Relaxed surfaces of Y4Ga12Al (Im-3m)

Miller indices refer to the conventional cell with roughly a = 8.7 Å. A slab's termination, or an adsorbate's site, needn't be the most stable one. Unless it was free, the lattice is the bulk crystal's, which may come from another functional.

A (111) slab (6 Al, 72 Ga and 24 Y atoms), relaxed in RPBE with the first 36 atoms held:
102
Lattice="12.4908 0 0 0 21.6346 0 0 0 22.949" pbc="T T F"
Al 0 7.212 10.2
Al 6.245 18.029 10.2
Ga 4.329 2.5 11.185
Ga 8.161 2.5 11.185
Ga 6.245 5.818 11.185
Ga 1.916 13.317 11.185
Ga 10.575 13.317 11.185
Ga 0 16.635 11.185
Y 0 0 11.474
Ga 3.123 0 11.474
Y 6.245 0 11.474
Ga 9.368 0 11.474
Ga 1.561 2.704 11.474
Ga 10.929 2.704 11.474
Y 3.123 5.409 11.474
Y 9.368 5.409 11.474
Ga 4.684 8.113 11.474
Ga 7.807 8.113 11.474
Y 0 10.817 11.474
Ga 3.123 10.817 11.474
Y 6.245 10.817 11.474
Ga 9.368 10.817 11.474
Ga 4.684 13.522 11.474
Ga 7.807 13.522 11.474
Y 3.123 16.226 11.474
Y 9.368 16.226 11.474
Ga 1.561 18.93 11.474
Ga 10.929 18.93 11.474
Ga 0 4.999 11.764
Ga 1.916 8.318 11.764
Ga 10.575 8.318 11.764
Ga 6.245 15.817 11.764
Ga 4.329 19.135 11.764
Ga 8.161 19.135 11.764
Al 6.245 3.606 12.749
Al 0 14.423 12.749
Al 0 0.014 7.931
Ga 1.862 6.083 8.341
Ga 10.629 6.083 8.341
Ga 0 9.394 8.342
Ga 4.349 16.976 8.35
Ga 8.142 16.976 8.35
Ga 6.245 20.217 8.369
Ga 4.684 0.989 8.764
Ga 7.806 0.989 8.764
Ga 3.168 3.56 8.797
Ga 9.323 3.56 8.797
Ga 4.78 6.379 8.77
Ga 7.711 6.379 8.77
Ga 1.679 11.766 8.802
Ga 10.812 11.766 8.802
Ga 3.127 14.312 8.779
Ga 9.364 14.312 8.779
Ga 1.5 17.103 8.801
Ga 10.99 17.103 8.801
Ga 1.998 1.139 9.044
Ga 10.492 1.139 9.044
Y 0 3.554 8.982
Y 3.043 8.956 9.01
Y 9.447 8.956 9.01
Y 6.245 14.525 9.014
Ga 0 19.34 9.026
Y 3.111 19.855 8.994
Y 9.379 19.855 8.994
Ga 6.245 8.794 9.066
Ga 4.489 11.84 9.065
Ga 8.002 11.84 9.065
Y 6.245 3.641 9.166
Y 0 14.393 9.152
Y 0 7.242 13.797
Y 6.245 17.993 13.783
Ga 0 2.294 13.923
Y 6.245 7.11 13.935
Ga 4.489 9.795 13.884
Ga 8.002 9.795 13.884
Y 3.043 12.678 13.939
Y 9.447 12.678 13.939
Ga 6.245 12.841 13.883
Ga 1.998 20.496 13.905
Ga 10.492 20.496 13.905
Y 3.111 1.78 13.955
Y 9.379 1.78 13.955
Y 0 18.08 13.967
Ga 1.5 4.531 14.148
Ga 10.99 4.531 14.148
Ga 1.679 9.868 14.147
Ga 10.812 9.868 14.147
Ga 3.127 7.322 14.17
Ga 9.364 7.322 14.17
Ga 4.78 15.255 14.179
Ga 7.711 15.255 14.179
Ga 3.168 18.075 14.152
Ga 9.323 18.075 14.152
Ga 4.684 20.646 14.185
Ga 7.806 20.646 14.185
Ga 6.245 1.418 14.58
Ga 4.349 4.659 14.599
Ga 8.142 4.659 14.599
Ga 0 12.241 14.607
Ga 1.862 15.552 14.608
Ga 10.629 15.552 14.608
Al 0 21.621 15.018

A (111) slab (6 Al, 72 Ga and 24 Y atoms), relaxed in RPBE with the first 67 atoms held:
102
Lattice="12.4908 0 0 0 21.6346 0 0 0 22.949" pbc="T T F"
Al 0 0.014 6.681
Ga 1.862 6.083 7.091
Ga 10.629 6.083 7.091
Ga 0 9.394 7.092
Ga 4.349 16.976 7.1
Ga 8.142 16.976 7.1
Ga 6.245 20.217 7.119
Ga 4.684 0.989 7.514
Ga 7.806 0.989 7.514
Ga 3.168 3.56 7.547
Ga 9.323 3.56 7.547
Ga 4.78 6.379 7.52
Ga 7.711 6.379 7.52
Ga 3.127 14.312 7.529
Ga 9.364 14.312 7.529
Ga 1.679 11.766 7.552
Ga 10.812 11.766 7.552
Ga 1.5 17.103 7.551
Ga 10.99 17.103 7.551
Y 0 3.554 7.732
Y 3.111 19.855 7.744
Y 9.379 19.855 7.744
Ga 1.998 1.139 7.794
Ga 10.492 1.139 7.794
Ga 6.245 8.794 7.816
Y 3.043 8.956 7.76
Y 9.447 8.956 7.76
Ga 4.489 11.84 7.815
Ga 8.002 11.84 7.815
Y 6.245 14.525 7.764
Ga 0 19.34 7.776
Y 6.245 3.641 7.916
Y 0 14.393 7.902
Al 0 7.212 8.95
Al 6.245 18.029 8.95
Ga 4.329 2.5 9.935
Ga 8.161 2.5 9.935
Ga 6.245 5.818 9.935
Ga 1.916 13.317 9.935
Ga 10.575 13.317 9.935
Ga 0 16.635 9.935
Y 0 0 10.224
Ga 3.123 0 10.224
Y 6.245 0 10.224
Ga 9.368 0 10.224
Ga 1.561 2.704 10.224
Ga 10.929 2.704 10.224
Y 3.123 5.409 10.224
Y 9.368 5.409 10.224
Ga 4.684 8.113 10.224
Ga 7.807 8.113 10.224
Y 0 10.817 10.224
Ga 3.123 10.817 10.224
Y 6.245 10.817 10.224
Ga 9.368 10.817 10.224
Ga 4.684 13.522 10.224
Ga 7.807 13.522 10.224
Y 3.123 16.226 10.224
Y 9.368 16.226 10.224
Ga 1.561 18.93 10.224
Ga 10.929 18.93 10.224
Ga 0 4.999 10.514
Ga 1.916 8.318 10.514
Ga 10.575 8.318 10.514
Ga 6.245 15.817 10.514
Ga 4.329 19.135 10.514
Ga 8.161 19.135 10.514
Al 6.245 3.625 11.582
Al 0 14.376 11.601
Y 0 7.242 12.546
Y 6.245 17.993 12.532
Ga 4.492 9.795 12.623
Ga 7.999 9.795 12.623
Ga 6.245 12.835 12.632
Y 3.116 1.785 12.703
Y 9.375 1.785 12.703
Ga 0 2.294 12.667
Y 6.245 7.105 12.686
Y 3.033 12.678 12.69
Y 9.458 12.678 12.69
Y 0 18.082 12.72
Ga 1.996 20.498 12.652
Ga 10.495 20.498 12.652
Ga 1.489 4.532 12.9
Ga 11.002 4.532 12.9
Ga 3.125 7.33 12.918
Ga 9.366 7.33 12.918
Ga 1.691 9.854 12.899
Ga 10.8 9.854 12.899
Ga 4.785 15.253 12.929
Ga 7.706 15.253 12.929
Ga 3.172 18.084 12.899
Ga 9.319 18.084 12.899
Ga 4.682 20.64 12.94
Ga 7.809 20.64 12.94
Ga 6.245 1.365 13.325
Ga 4.289 4.7 13.373
Ga 8.202 4.7 13.373
Ga 0 12.122 13.389
Ga 1.92 15.581 13.361
Ga 10.571 15.581 13.361
Al 0 21.625 13.764

A (111) slab with N added as an adsorbate (6 Al, 72 Ga, 1 N and 24 Y atoms), relaxed in RPBE with the first 67 atoms held:
103
Lattice="12.4908 0 0 0 21.6346 0 0 0 22.949" pbc="T T F"
Al 0 0.014 6.681
Ga 1.862 6.083 7.091
Ga 10.629 6.083 7.091
Ga 0 9.394 7.092
Ga 4.349 16.976 7.1
Ga 8.142 16.976 7.1
Ga 6.245 20.217 7.119
Ga 4.684 0.989 7.514
Ga 7.806 0.989 7.514
Ga 3.168 3.56 7.547
Ga 9.323 3.56 7.547
Ga 4.78 6.379 7.52
Ga 7.711 6.379 7.52
Ga 3.127 14.312 7.529
Ga 9.364 14.312 7.529
Ga 1.679 11.766 7.552
Ga 10.812 11.766 7.552
Ga 1.5 17.103 7.551
Ga 10.99 17.103 7.551
Y 0 3.554 7.732
Y 3.111 19.855 7.744
Y 9.379 19.855 7.744
Ga 1.998 1.139 7.794
Ga 10.492 1.139 7.794
Ga 6.245 8.794 7.816
Y 3.043 8.956 7.76
Y 9.447 8.956 7.76
Ga 4.489 11.84 7.815
Ga 8.002 11.84 7.815
Y 6.245 14.525 7.764
Ga 0 19.34 7.776
Y 6.245 3.641 7.916
Y 0 14.393 7.902
Al 0 7.212 8.95
Al 6.245 18.029 8.95
Ga 4.329 2.5 9.935
Ga 8.161 2.5 9.935
Ga 6.245 5.818 9.935
Ga 1.916 13.317 9.935
Ga 10.575 13.317 9.935
Ga 0 16.635 9.935
Y 0 0 10.224
Ga 3.123 0 10.224
Y 6.245 0 10.224
Ga 9.368 0 10.224
Ga 1.561 2.704 10.224
Ga 10.929 2.704 10.224
Y 3.123 5.409 10.224
Y 9.368 5.409 10.224
Ga 4.684 8.113 10.224
Ga 7.807 8.113 10.224
Y 0 10.817 10.224
Ga 3.123 10.817 10.224
Y 6.245 10.817 10.224
Ga 9.368 10.817 10.224
Ga 4.684 13.522 10.224
Ga 7.807 13.522 10.224
Y 3.123 16.226 10.224
Y 9.368 16.226 10.224
Ga 1.561 18.93 10.224
Ga 10.929 18.93 10.224
Ga 0 4.999 10.514
Ga 1.916 8.318 10.514
Ga 10.575 8.318 10.514
Ga 6.245 15.817 10.514
Ga 4.329 19.135 10.514
Ga 8.161 19.135 10.514
Al 6.197 3.618 11.528
Al 0.109 13.54 11.876
N 11.934 11.853 12.323
Y 6.263 17.96 12.547
Y 0.027 7.24 12.595
Ga 4.746 9.749 12.613
Ga 7.773 9.958 12.588
Ga 6.337 12.76 12.637
Y 9.403 1.745 12.711
Y 3.194 1.827 12.685
Ga 0.047 2.266 12.652
Y 6.307 7.008 12.678
Y 9.744 12.462 12.662
Y 3.215 12.614 12.66
Ga 11.16 15.613 12.728
Y 0.032 18.314 12.723
Ga 10.438 20.503 12.668
Ga 2.066 20.565 12.664
Ga 1.503 4.541 12.916
Ga 11.034 4.472 12.916
Ga 3.194 7.171 12.85
Ga 7.778 15.195 12.919
Ga 1.489 15.592 12.91
Ga 3.205 18.106 12.934
Ga 4.735 20.638 12.948
Ga 7.771 20.649 12.926
Ga 9.41 6.719 12.976
Ga 4.865 15.214 12.962
Ga 9.324 18.038 12.963
Ga 2.209 9.598 13.16
Ga 6.283 1.367 13.284
Ga 4.361 4.669 13.441
Ga 10.032 9.126 13.434
Ga 12.289 10.294 13.423
Ga 7.993 4.425 13.509
Al 12.481 21.596 13.738

A (111) slab with N added as an adsorbate (6 Al, 72 Ga, 1 N and 24 Y atoms), relaxed in RPBE with the first 67 atoms held:
103
Lattice="12.4908 0 0 0 21.6346 0 0 0 22.949" pbc="T T F"
Al 0 0.014 6.681
Ga 1.862 6.083 7.091
Ga 10.629 6.083 7.091
Ga 0 9.394 7.092
Ga 4.349 16.976 7.1
Ga 8.142 16.976 7.1
Ga 6.245 20.217 7.119
Ga 4.684 0.989 7.514
Ga 7.806 0.989 7.514
Ga 3.168 3.56 7.547
Ga 9.323 3.56 7.547
Ga 4.78 6.379 7.52
Ga 7.711 6.379 7.52
Ga 3.127 14.312 7.529
Ga 9.364 14.312 7.529
Ga 1.679 11.766 7.552
Ga 10.812 11.766 7.552
Ga 1.5 17.103 7.551
Ga 10.99 17.103 7.551
Y 0 3.554 7.732
Y 3.111 19.855 7.744
Y 9.379 19.855 7.744
Ga 1.998 1.139 7.794
Ga 10.492 1.139 7.794
Ga 6.245 8.794 7.816
Y 3.043 8.956 7.76
Y 9.447 8.956 7.76
Ga 4.489 11.84 7.815
Ga 8.002 11.84 7.815
Y 6.245 14.525 7.764
Ga 0 19.34 7.776
Y 6.245 3.641 7.916
Y 0 14.393 7.902
Al 0 7.212 8.95
Al 6.245 18.029 8.95
Ga 4.329 2.5 9.935
Ga 8.161 2.5 9.935
Ga 6.245 5.818 9.935
Ga 1.916 13.317 9.935
Ga 10.575 13.317 9.935
Ga 0 16.635 9.935
Y 0 0 10.224
Ga 3.123 0 10.224
Y 6.245 0 10.224
Ga 9.368 0 10.224
Ga 1.561 2.704 10.224
Ga 10.929 2.704 10.224
Y 3.123 5.409 10.224
Y 9.368 5.409 10.224
Ga 4.684 8.113 10.224
Ga 7.807 8.113 10.224
Y 0 10.817 10.224
Ga 3.123 10.817 10.224
Y 6.245 10.817 10.224
Ga 9.368 10.817 10.224
Ga 4.684 13.522 10.224
Ga 7.807 13.522 10.224
Y 3.123 16.226 10.224
Y 9.368 16.226 10.224
Ga 1.561 18.93 10.224
Ga 10.929 18.93 10.224
Ga 0 4.999 10.514
Ga 1.916 8.318 10.514
Ga 10.575 8.318 10.514
Ga 6.245 15.817 10.514
Ga 4.329 19.135 10.514
Ga 8.161 19.135 10.514
Al 6.245 3.619 11.501
Al 0 14.031 11.568
N 0 12.182 12.359
Ga 4.616 9.934 12.533
Ga 7.875 9.934 12.533
Y 6.245 17.937 12.537
Y 0 7.225 12.563
Ga 6.245 12.745 12.598
Y 3.148 1.791 12.701
Y 9.342 1.791 12.701
Ga 0 2.283 12.651
Y 6.245 7.031 12.678
Y 2.356 12.516 12.711
Y 10.135 12.516 12.711
Ga 2.079 20.533 12.694
Ga 10.412 20.533 12.694
Y 0 18.31 12.751
Ga 1.497 4.518 12.916
Ga 10.993 4.518 12.916
Ga 3.121 6.964 12.894
Ga 9.37 6.964 12.894
Ga 4.726 15.115 12.881
Ga 7.765 15.115 12.881
Ga 3.143 18.053 12.891
Ga 9.348 18.053 12.891
Ga 4.748 20.636 12.967
Ga 7.743 20.636 12.967
Ga 1.528 15.623 13.154
Ga 10.963 15.623 13.154
Ga 6.245 1.419 13.278
Ga 2.226 9.36 13.301
Ga 10.265 9.36 13.301
Ga 4.499 4.531 13.516
Ga 7.992 4.531 13.516
Ga 0 10.549 13.582
Al 0 21.604 13.709

A (111) slab with N added as an adsorbate (6 Al, 72 Ga, 1 N and 24 Y atoms), relaxed in RPBE with the first 67 atoms held:
103
Lattice="12.4908 0 0 0 21.6346 0 0 0 22.949" pbc="T T F"
Al 0 0.014 6.681
Ga 1.862 6.083 7.091
Ga 10.629 6.083 7.091
Ga 0 9.394 7.092
Ga 4.349 16.976 7.1
Ga 8.142 16.976 7.1
Ga 6.245 20.217 7.119
Ga 4.684 0.989 7.514
Ga 7.806 0.989 7.514
Ga 3.168 3.56 7.547
Ga 9.323 3.56 7.547
Ga 4.78 6.379 7.52
Ga 7.711 6.379 7.52
Ga 3.127 14.312 7.529
Ga 9.364 14.312 7.529
Ga 1.679 11.766 7.552
Ga 10.812 11.766 7.552
Ga 1.5 17.103 7.551
Ga 10.99 17.103 7.551
Y 0 3.554 7.732
Y 3.111 19.855 7.744
Y 9.379 19.855 7.744
Ga 1.998 1.139 7.794
Ga 10.492 1.139 7.794
Ga 6.245 8.794 7.816
Y 3.043 8.956 7.76
Y 9.447 8.956 7.76
Ga 4.489 11.84 7.815
Ga 8.002 11.84 7.815
Y 6.245 14.525 7.764
Ga 0 19.34 7.776
Y 6.245 3.641 7.916
Y 0 14.393 7.902
Al 0 7.212 8.95
Al 6.245 18.029 8.95
Ga 4.329 2.5 9.935
Ga 8.161 2.5 9.935
Ga 6.245 5.818 9.935
Ga 1.916 13.317 9.935
Ga 10.575 13.317 9.935
Ga 0 16.635 9.935
Y 0 0 10.224
Ga 3.123 0 10.224
Y 6.245 0 10.224
Ga 9.368 0 10.224
Ga 1.561 2.704 10.224
Ga 10.929 2.704 10.224
Y 3.123 5.409 10.224
Y 9.368 5.409 10.224
Ga 4.684 8.113 10.224
Ga 7.807 8.113 10.224
Y 0 10.817 10.224
Ga 3.123 10.817 10.224
Y 6.245 10.817 10.224
Ga 9.368 10.817 10.224
Ga 4.684 13.522 10.224
Ga 7.807 13.522 10.224
Y 3.123 16.226 10.224
Y 9.368 16.226 10.224
Ga 1.561 18.93 10.224
Ga 10.929 18.93 10.224
Ga 0 4.999 10.514
Ga 1.916 8.318 10.514
Ga 10.575 8.318 10.514
Ga 6.245 15.817 10.514
Ga 4.329 19.135 10.514
Ga 8.161 19.135 10.514
Al 6.247 3.581 11.428
Al 0 14.367 11.619
Y 12.489 7.245 12.534
Y 6.245 17.967 12.523
Ga 4.484 9.887 12.585
Ga 8.006 9.888 12.585
Ga 6.246 12.802 12.63
Ga 1.956 20.426 12.642
Ga 10.533 20.424 12.637
Y 3.037 1.653 12.719
Y 9.456 1.651 12.721
Ga 0.002 2.265 12.658
Y 6.244 7.082 12.712
Y 3.008 12.696 12.687
Y 9.483 12.697 12.687
Y 0 18.011 12.712
Ga 11.024 4.517 12.849
Ga 1.461 4.522 12.852
Ga 3.133 7.399 12.945
Ga 9.357 7.405 12.946
Ga 1.712 9.835 12.894
Ga 10.779 9.839 12.892
Ga 4.799 15.225 12.93
Ga 7.692 15.225 12.93
Ga 3.181 18.063 12.923
Ga 9.308 18.063 12.925
Ga 4.667 20.576 12.947
Ga 7.821 20.579 12.946
N 6.248 4.849 12.968
Ga 6.239 1.333 13.251
Ga 10.527 15.579 13.349
Ga 0.001 12.033 13.404
Ga 1.964 15.579 13.351
Ga 4.55 4.007 13.615
Ga 7.942 4.002 13.617
Al 12.487 21.612 13.769

A (110) slab (2 Al, 24 Ga and 8 Y atoms), relaxed in RPBE with the first 17 atoms held:
34
Lattice="7.649 0 0 -2.5497 7.2115 0 0 0 27.4362" pbc="T T F"
Y 3.824 0 11.979
Ga 0.985 1.393 11.979
Y -1.275 3.606 11.979
Al 2.55 3.606 11.979
Ga 4.114 5.818 11.979
Ga 6.374 0.901 13.541
Ga -1.275 6.31 13.541
Ga 4.114 2.5 13.895
Ga 0.985 4.712 13.895
Ga 3.824 0 15.102
Y 1.275 1.803 15.102
Ga -1.275 3.606 15.102
Y 3.824 5.409 15.102
Ga 6.085 1.106 16.309
Ga -0.985 6.105 16.309
Ga 3.824 2.704 16.663
Ga 1.275 4.507 16.663
Ga 6.356 0.914 7.734
Ga -1.257 6.297 7.734
Ga 3.824 0 8.462
Ga -1.275 3.606 8.462
Y 1.31 1.853 9.099
Y 3.789 5.359 9.099
Ga 4.229 2.418 9.828
Ga 0.871 4.793 9.828
Ga 6.386 0.893 10.496
Ga -1.286 6.318 10.496
Al 0 0 18.109
Y 3.824 0 18.127
Y -1.275 3.606 18.127
Ga 1.485 2.1 18.547
Ga 3.615 5.112 18.547
Ga 3.831 2.7 19.56
Ga 1.268 4.512 19.56

A (110) slab (2 Al, 24 Ga and 8 Y atoms), relaxed in RPBE with the first 25 atoms held:
34
Lattice="7.649 0 0 -2.5497 7.2115 0 0 0 27.4362" pbc="T T F"
Ga 6.356 0.914 6.484
Ga -1.257 6.297 6.484
Ga 3.824 0 7.212
Ga -1.275 3.606 7.212
Y 1.31 1.853 7.849
Y 3.789 5.359 7.849
Ga 4.229 2.418 8.578
Ga 0.871 4.793 8.578
Ga 6.386 0.893 9.246
Ga -1.286 6.318 9.246
Y 3.824 0 10.729
Ga 0.985 1.393 10.729
Y -1.275 3.606 10.729
Al 2.55 3.606 10.729
Ga 4.114 5.818 10.729
Ga 6.374 0.901 12.291
Ga -1.275 6.31 12.291
Ga 4.114 2.5 12.645
Ga 0.985 4.712 12.645
Ga 3.824 0 13.852
Y 1.275 1.803 13.852
Ga -1.275 3.606 13.852
Y 3.824 5.409 13.852
Ga 6.085 1.106 15.059
Ga -0.985 6.105 15.059
Ga 3.718 2.779 15.466
Ga 1.381 4.432 15.466
Al 0 0 16.858
Y 3.824 0 16.867
Y -1.275 3.606 16.867
Ga 1.472 2.081 17.374
Ga 3.628 5.13 17.374
Ga 3.842 2.692 18.334
Ga 1.257 4.519 18.334

A (110) slab with N added as an adsorbate (2 Al, 24 Ga, 1 N and 8 Y atoms), relaxed in RPBE with the first 24 atoms held:
35
Lattice="7.649 0 0 -2.5497 7.2115 0 0 0 27.4362" pbc="T T F"
Ga 3.831 2.7 6.626
Ga 1.268 4.512 6.626
Ga 1.485 2.1 7.639
Ga 3.615 5.112 7.639
Al 0 0 8.077
Y 3.824 0 8.059
Y -1.275 3.606 8.059
Ga 3.824 2.704 9.523
Ga 1.275 4.507 9.523
Ga 6.085 1.106 9.877
Ga -0.985 6.105 9.877
Ga 3.824 0 11.084
Y 1.275 1.803 11.084
Ga -1.275 3.606 11.084
Y 3.824 5.409 11.084
Ga 4.114 2.5 12.291
Ga 0.985 4.712 12.291
Ga 6.374 0.901 12.645
Ga -1.275 6.31 12.645
Y 3.824 0 14.207
Ga 0.985 1.393 14.207
Y -1.275 3.606 14.207
Al 2.55 3.606 14.207
Ga 4.114 5.818 14.207
Ga 6.368 0.879 15.698
Ga -1.314 6.374 15.697
Ga 4.207 2.415 16.35
Ga 0.817 4.872 16.291
Y 3.76 5.33 17.089
Y 1.237 1.984 17.205
Ga 3.764 0.001 17.667
Ga 6.278 3.735 17.866
Ga -1.295 6.328 18.474
Ga 6.438 0.613 18.627
N -0.374 2.318 18.658

A (110) slab with N added as an adsorbate (2 Al, 24 Ga, 1 N and 8 Y atoms), relaxed in RPBE with the first 24 atoms held:
35
Lattice="7.649 0 0 -2.5497 7.2115 0 0 0 27.4362" pbc="T T F"
Ga 3.831 2.7 6.626
Ga 1.268 4.512 6.626
Ga 1.485 2.1 7.639
Ga 3.615 5.112 7.639
Al 0 0 8.077
Y 3.824 0 8.059
Y -1.275 3.606 8.059
Ga 3.824 2.704 9.523
Ga 1.275 4.507 9.523
Ga 6.085 1.106 9.877
Ga -0.985 6.105 9.877
Ga 3.824 0 11.084
Y 1.275 1.803 11.084
Ga -1.275 3.606 11.084
Y 3.824 5.409 11.084
Ga 4.114 2.5 12.291
Ga 0.985 4.712 12.291
Ga 6.374 0.901 12.645
Ga -1.275 6.31 12.645
Y 3.824 0 14.207
Ga 0.985 1.393 14.207
Y -1.275 3.606 14.207
Al 2.55 3.606 14.207
Ga 4.114 5.818 14.207
Ga 6.276 0.971 15.608
Ga -1.174 6.239 15.61
Ga 4.084 2.521 16.354
Ga 1.016 4.69 16.357
Y 1.134 1.6 17.256
Y 3.969 5.609 17.256
Ga -1.273 3.606 17.665
Ga 1.275 7.21 17.665
N -2.548 7.21 18.409
Ga 6.041 1.137 18.759
Ga -0.938 6.072 18.768

A (110) slab with N added as an adsorbate (2 Al, 24 Ga, 1 N and 8 Y atoms), relaxed in RPBE with the first 25 atoms held:
35
Lattice="7.649 0 0 -2.5497 7.2115 0 0 0 27.4362" pbc="T T F"
Ga 6.356 0.914 6.484
Ga -1.257 6.297 6.484
Ga 3.824 0 7.212
Ga -1.275 3.606 7.212
Y 1.31 1.853 7.849
Y 3.789 5.359 7.849
Ga 4.229 2.418 8.578
Ga 0.871 4.793 8.578
Ga 6.386 0.893 9.246
Ga -1.286 6.318 9.246
Y 3.824 0 10.729
Ga 0.985 1.393 10.729
Y -1.275 3.606 10.729
Al 2.55 3.606 10.729
Ga 4.114 5.818 10.729
Ga 6.374 0.901 12.291
Ga -1.275 6.31 12.291
Ga 4.114 2.5 12.645
Ga 0.985 4.712 12.645
Ga 3.824 0 13.852
Y 1.275 1.803 13.852
Ga -1.275 3.606 13.852
Y 3.824 5.409 13.852
Ga 6.085 1.106 15.059
Ga -0.985 6.105 15.059
Ga 3.777 2.738 15.495
Ga 1.485 4.359 15.548
Y -1.316 3.882 17.036
Al -2.514 7.186 17.032
Y 1.001 7.159 17.036
N -0.946 6.078 17.154
Ga 1.299 2.249 17.352
Ga 3.412 5.237 17.352
Ga 3.751 2.756 18.318
Ga 1.395 4.422 18.76

A (110) slab with N added as an adsorbate (2 Al, 24 Ga, 1 N and 8 Y atoms), relaxed in RPBE with the first 24 atoms held:
35
Lattice="7.649 0 0 -2.5497 7.2115 0 0 0 27.4362" pbc="T T F"
Ga 3.831 2.7 6.626
Ga 1.268 4.512 6.626
Ga 1.485 2.1 7.639
Ga 3.615 5.112 7.639
Al 0 0 8.077
Y 3.824 0 8.059
Y -1.275 3.606 8.059
Ga 3.824 2.704 9.523
Ga 1.275 4.507 9.523
Ga 6.085 1.106 9.877
Ga -0.985 6.105 9.877
Ga 3.824 0 11.084
Y 1.275 1.803 11.084
Ga -1.275 3.606 11.084
Y 3.824 5.409 11.084
Ga 4.114 2.5 12.291
Ga 0.985 4.712 12.291
Ga 6.374 0.901 12.645
Ga -1.275 6.31 12.645
Y 3.824 0 14.207
Ga 0.985 1.393 14.207
Y -1.275 3.606 14.207
Al 2.55 3.606 14.207
Ga 4.114 5.818 14.207
Ga 6.46 0.841 15.664
Ga -1.36 6.37 15.659
N 2.556 3.601 16.21
Ga 4.338 2.341 16.354
Ga 0.751 4.878 16.376
Y 1.342 1.892 17.098
Y 3.763 5.316 17.098
Ga 3.838 0.008 17.749
Ga 6.371 3.59 17.749
Ga 6.396 0.886 18.438
Ga -1.268 6.305 18.428
